Relaxed surfaces of CoY (P63/mmc)

Miller indices refer to the conventional cell with roughly a = 4.6 Å, c = 4.6 Å. A slab's termination, or an adsorbate's site, needn't be the most stable one. Unless it was free, the lattice is the bulk crystal's, which may come from another functional.

A (10-10) slab (8 Co and 8 Y atoms), relaxed in r2SCAN:
16
Lattice="4.6283 0 0 0 4.5616 0 0 0 29.8223" pbc="T T F"
Y 0 3.421 7.772
Co 2.314 2.286 8.977
Co 2.314 4.557 8.977
Y 0 1.14 10.326
Y 2.314 3.421 11.583
Co 0 2.282 12.948
Co 0 4.56 12.948
Y 2.314 1.14 14.239
Y 0 3.421 15.584
Co 2.314 0.001 16.874
Co 2.314 2.28 16.874
Y 0 1.14 18.24
Y 2.314 3.421 19.496
Co 0 0.005 20.845
Co 0 2.276 20.845
Y 2.314 1.14 22.051

A (11-20) slab (12 Co and 12 Y atoms), relaxed in r2SCAN:
24
Lattice="4.5616 0 0 0 7.9245 0 0 0 26.8707" pbc="T T F"
Y 3.421 2.473 7.642
Y 1.14 5.452 7.642
Co 0 0 7.854
Co 2.281 0 7.854
Co 0 3.962 9.834
Co 2.281 3.962 9.834
Y 1.14 1.299 10.01
Y 3.421 6.625 10.01
Y 3.421 2.654 12.247
Y 1.14 5.271 12.247
Co 0 0 12.353
Co 2.281 0 12.353
Co 0 3.962 14.518
Co 2.281 3.962 14.518
Y 1.14 1.309 14.623
Y 3.421 6.616 14.623
Y 3.421 2.663 16.86
Y 1.14 5.261 16.86
Co 0 0 17.036
Co 2.281 0 17.036
Co 0 3.962 19.017
Co 2.281 3.962 19.017
Y 1.14 1.489 19.229
Y 3.421 6.435 19.229

A (21-30) slab (16 Co and 16 Y atoms, net moment 1.2 μB), relaxed in r2SCAN:
32
Lattice="4.5616 0 0 0 12.1853 0 0 0 26.8426" pbc="T T F"
Y 3.421 0.086 7.844
Co 2.282 2.541 8.352
Co 4.561 2.541 8.352
Y 1.14 5.068 8.646
Y 3.421 8.084 9.105
Co 2.284 10.567 9.681
Co 4.558 10.567 9.681
Y 1.14 0.973 10.285
Y 3.421 3.548 10.719
Co 2.283 6.219 11.035
Co 4.56 6.219 11.035
Y 1.14 8.809 11.629
Y 3.421 11.435 12.155
Co 0 1.902 12.757
Co 2.281 1.902 12.757
Y 1.14 4.524 13.22
Y 3.421 7.086 13.642
Co 0 9.706 14.083
Co 2.28 9.706 14.083
Y 1.14 0.17 14.679
Y 3.421 2.776 15.212
Co 0 5.381 15.819
Co 2.281 5.381 15.819
Y 1.14 8.068 16.12
Y 3.421 10.634 16.548
Co 0.002 1.037 17.162
Co 2.279 1.037 17.162
Y 1.14 3.517 17.725
Y 3.421 6.573 18.198
Co 0 9.068 18.493
Co 2.281 9.068 18.493
Y 1.14 11.515 18.991

A (30-31) slab (36 Co and 36 Y atoms), relaxed in r2SCAN:
72
Lattice="9.1771 0 0 2.3342 14.2563 0 0 0 27.4513" pbc="T T F"
Y 4.615 2.568 7.83
Y 9.058 2.642 7.861
Co 9.195 13.311 7.997
Co 2.309 1.044 8.644
Co 6.858 1.144 8.74
Y 4.535 6.864 9.06
Y 9.15 6.866 9.062
Co 2.236 3.218 9.253
Co 6.827 3.302 9.326
Y 6.96 13.873 9.611
Y 11.404 13.871 9.605
Co 2.24 5.425 9.887
Co 6.837 5.497 9.904
Y 9.167 11.139 10.117
Y 4.563 11.135 10.232
Co 2.244 7.621 10.521
Co 6.833 7.689 10.493
Y 4.502 3.97 10.916
Y 9.149 3.982 10.938
Co 2.274 9.815 11.193
Co 6.832 9.851 11.219
Y 2.229 1.366 11.431
Y 6.82 1.475 11.546
Co 2.265 12.021 11.741
Co 6.836 12.049 11.758
Y 4.553 8.349 12.179
Y 9.115 8.381 12.175
Co 11.427 14.201 12.425
Co 6.852 14.215 12.451
Y 6.815 5.799 12.705
Y 2.221 5.841 12.77
Co 4.498 2.14 13.11
Co 9.11 2.123 13.105
Y 4.524 12.723 13.397
Y 9.138 12.685 13.361
Co 4.519 4.337 13.717
Co 9.087 4.316 13.733
Y 2.24 10.187 14.053
Y 6.802 10.225 14.089
Co 4.496 6.53 14.345
Co 9.109 6.513 14.34
Y 2.208 2.813 14.679
Y 6.791 2.855 14.745
Co 4.513 8.709 15.025
Co 9.089 8.694 14.999
Y 4.491 0.272 15.275
Y 9.053 0.305 15.271
Co 4.498 10.889 15.709
Co 9.104 10.861 15.693
Y 6.786 7.178 15.904
Y 2.201 7.289 16.019
Co 9.109 13.059 16.231
Co 4.49 13.095 16.258
Y 4.457 4.671 16.512
Y 9.105 4.684 16.534
Co 2.185 1.033 16.929
Co 6.772 0.964 16.957
Y 2.2 11.774 17.218
Y 6.774 11.771 17.333
Co 6.768 3.157 17.546
Co 2.189 3.229 17.563
Y 4.538 9.038 17.844
Y 8.98 9.036 17.839
Co 6.78 5.351 18.124
Co 2.193 5.436 18.196
Y 4.455 1.787 18.388
Y 9.071 1.789 18.39
Co 6.748 7.509 18.711
Co 2.121 7.611 18.806
Co 6.746 9.598 19.455
Y 4.548 6.01 19.588
Y 8.991 6.085 19.62

A (0001) slab (48 Co and 48 Y atoms), relaxed in r2SCAN:
96
Lattice="12.1853 0 0 -1.8782 12.0397 0 0 0 28.9847" pbc="T T F"
Co 11.659 1.159 8.018
Co 9.904 2.608 7.961
Co 0.028 3.582 8.115
Y 9.271 0.082 8.645
Co 6.401 1.116 8.63
Y 2.121 1.989 8.762
Y 6.138 3.769 8.793
Y 10.264 5.337 8.823
Y 2.446 6.469 8.807
Y 3.317 10.761 8.79
Y 6.804 8.018 8.93
Y -1.034 9.567 8.868
Co 8.583 2.941 9.764
Co -1.863 11.999 9.841
Co 4.549 1.472 9.873
Co 0.885 4.573 9.92
Co 5.124 6.066 9.987
Co 1.578 8.976 9.997
Co 5.84 10.432 10.016
Co 9.438 7.618 10.053
Y 11.262 2.484 10.68
Y 3.475 4.067 11.124
Y -0.079 7.05 11.145
Y 4.194 8.477 11.142
Y 8.563 10.022 11.138
Y 0.765 11.502 11.094
Y 6.96 0.958 11.173
Y 7.765 5.551 11.163
Co 4.283 1.516 12.136
Co 8.68 3.043 12.081
Co -1.861 12.015 12.124
Co 0.824 4.526 12.179
Co 5.171 6.024 12.237
Co 9.483 7.511 12.301
Co 1.625 9.039 12.26
Co 5.981 10.505 12.27
Y 1.665 2.015 13.248
Y 9.627 0.539 13.319
Y 10.404 4.968 13.321
Y 6.072 3.513 13.357
Y 2.532 6.537 13.416
Y 6.85 8.034 13.382
Y -1.001 9.536 13.382
Y 3.362 11.008 13.408
Co 4.341 1.497 14.428
Co 8.671 3.007 14.39
Co 10.299 12.018 14.422
Co 0.825 4.518 14.467
Co 5.145 6.008 14.507
Co 1.629 9.03 14.546
Co 9.484 7.519 14.583
Co 5.978 10.548 14.551
Y 6.971 0.991 15.592
Y 11.305 2.492 15.591
Y 3.438 3.99 15.557
Y -0.103 7.014 15.617
Y 0.73 11.558 15.565
Y 7.752 5.559 15.653
Y 4.305 8.511 15.725
Y 8.528 9.987 15.654
Co 12.175 0.021 16.703
Co 4.345 1.487 16.714
Co 8.672 3.015 16.673
Co 0.799 4.502 16.737
Co 5.146 6.001 16.796
Co 1.687 9.01 16.837
Co 5.953 10.551 16.849
Co 9.475 7.483 16.892
Y 9.593 0.504 17.836
Y 1.775 2.049 17.831
Y 6.049 3.476 17.829
Y 10.39 4.975 17.81
Y 2.495 6.459 17.85
Y -0.99 9.569 17.8
Y 3.326 11.064 17.879
Y 6.892 8.042 18.293
Co 8.718 2.908 18.921
Co 0.13 0.094 18.957
Co 4.392 1.55 18.976
Co 0.846 4.461 18.987
Co 5.085 5.954 19.055
Co 1.421 9.055 19.1
Co 5.955 10.567 19.132
Co 9.572 7.585 19.209
Y 11.351 2.508 20.044
Y 7.004 0.959 20.105
Y 7.892 5.19 20.148
Y 3.524 4.058 20.166
Y -0.168 6.758 20.179
Y 3.848 8.537 20.212
Y 0.775 11.804 20.183
Co -0.432 9.411 20.343
Y 8.884 10.444 20.329
Co 5.941 6.943 20.862
Co 8.251 7.918 21.013
Co 6.496 9.365 20.954
